Relaxed surfaces of Ru5Hf2Ga2 (P-3m1)

Miller indices refer to the conventional cell with roughly a = 4.4 Å, c = 16.1 Å. A slab's termination, or an adsorbate's site, needn't be the most stable one. Unless it was free, the lattice is the bulk crystal's, which may come from another functional.

A (0001) slab (16 Ga, 16 Hf and 40 Ru atoms), relaxed in r2SCAN:
72
Lattice="4.3974 0 0 0 7.6164 0 0 0 47.3785" pbc="T T F"
Ru 0 7.546 7.777
Ga 2.199 6.312 8.335
Ga 0 2.479 8.464
Ru 2.199 1.209 9.206
Ru 0 5.14 9.172
Hf 2.199 3.778 10.025
Hf 0 0.012 10.259
Ru 0 2.557 11.07
Ru 2.199 6.318 11.087
Ga 2.199 1.289 11.911
Ga 0 5.053 11.882
Ru 2.199 3.807 12.841
Ru 0 7.612 12.947
Hf 0 2.551 13.708
Hf 2.199 6.329 13.711
Ru 2.199 1.263 14.714
Ru 0 5.078 14.715
Ru 0 0 15.609
Ru 2.199 3.803 15.582
Ru 0 2.538 16.468
Ru 2.199 6.345 16.47
Hf 2.199 1.269 17.476
Hf 0 5.075 17.477
Ru 2.199 3.808 18.29
Ru 0 7.615 18.297
Ga 0 2.539 19.288
Ga 2.199 6.346 19.289
Ru 2.199 1.269 20.121
Ru 0 5.078 20.122
Hf 0 0.001 21.055
Hf 2.199 3.808 21.052
Ru 0 2.54 22.024
Ru 2.199 6.348 22.025
Ga 2.199 1.27 22.758
Ga 0 5.078 22.759
Ru 0 0.001 23.691
Ru 2.199 3.807 23.688
Ga 0 2.538 24.62
Ga 2.199 6.346 24.62
Ru 2.199 1.268 25.354
Ru 0 5.077 25.354
Hf 0 0 26.327
Hf 2.199 3.808 26.324
Ru 0 2.539 27.258
Ru 2.199 6.347 27.256
Ga 2.199 1.269 28.091
Ga 0 5.079 28.09
Ru 0 0 29.088
Ru 2.199 3.81 29.082
Hf 0 2.539 29.902
Hf 2.199 6.349 29.901
Ru 2.199 1.27 30.911
Ru 0 5.079 30.908
Ru 0 0.005 31.796
Ru 2.199 3.809 31.77
Ru 0 2.545 32.665
Ru 2.199 6.347 32.664
Hf 2.199 1.258 33.671
Hf 0 5.096 33.667
Ru 2.199 3.812 34.432
Ru 0 0.001 34.538
Ga 0 2.519 35.467
Ga 2.199 6.372 35.496
Ru 2.199 1.251 36.309
Ru 0 5.107 36.292
Hf 2.199 3.797 37.119
Hf 0 0.03 37.354
Ru 0 2.599 38.173
Ru 2.199 6.285 38.206
Ga 2.199 1.329 38.915
Ga 0 5.113 39.043
Ru 2.199 3.878 39.602

A (0001) slab (8 Ga, 8 Hf and 20 Ru atoms, net moment 2.1 μB), relaxed in r2SCAN with the first 26 atoms held:
36
Lattice="4.3974 0 0 -2.1987 3.8082 0 0 0 46.4488" pbc="T T F"
Ga 2.199 1.269 11.9
Ru 0 0 12.895
Hf 0 2.539 13.71
Ru 2.199 1.269 14.717
Ru 0 0 15.595
Ru 0 2.539 16.472
Hf 2.199 1.269 17.479
Ru 0 0 18.294
Ga 0 2.539 19.289
Ru 2.199 1.269 20.122
Hf 0 0 21.055
Ru 0 2.539 22.023
Ga 2.199 1.269 22.76
Ru 0 0 23.689
Ga 0 2.539 24.619
Ru 2.199 1.269 25.355
Hf 0 0 26.323
Ru 0 2.539 27.256
Ga 2.199 1.269 28.09
Ru 0 0 29.085
Hf 0 2.539 29.899
Ru 2.199 1.269 30.907
Ru 0 0 31.784
Ru 0 2.539 32.661
Hf 2.199 1.269 33.669
Ru 0 0 34.483
Ru 0 0 7.661
Ga 0 2.539 8.324
Ru 2.199 1.269 9.111
Hf 0 0 10.17
Ru 0 2.539 11.063
Ga 0 2.539 35.456
Ru 2.199 1.269 36.279
Hf 0 0 37.26
Ru 0 2.539 38.136
Ga 2.199 1.269 38.844
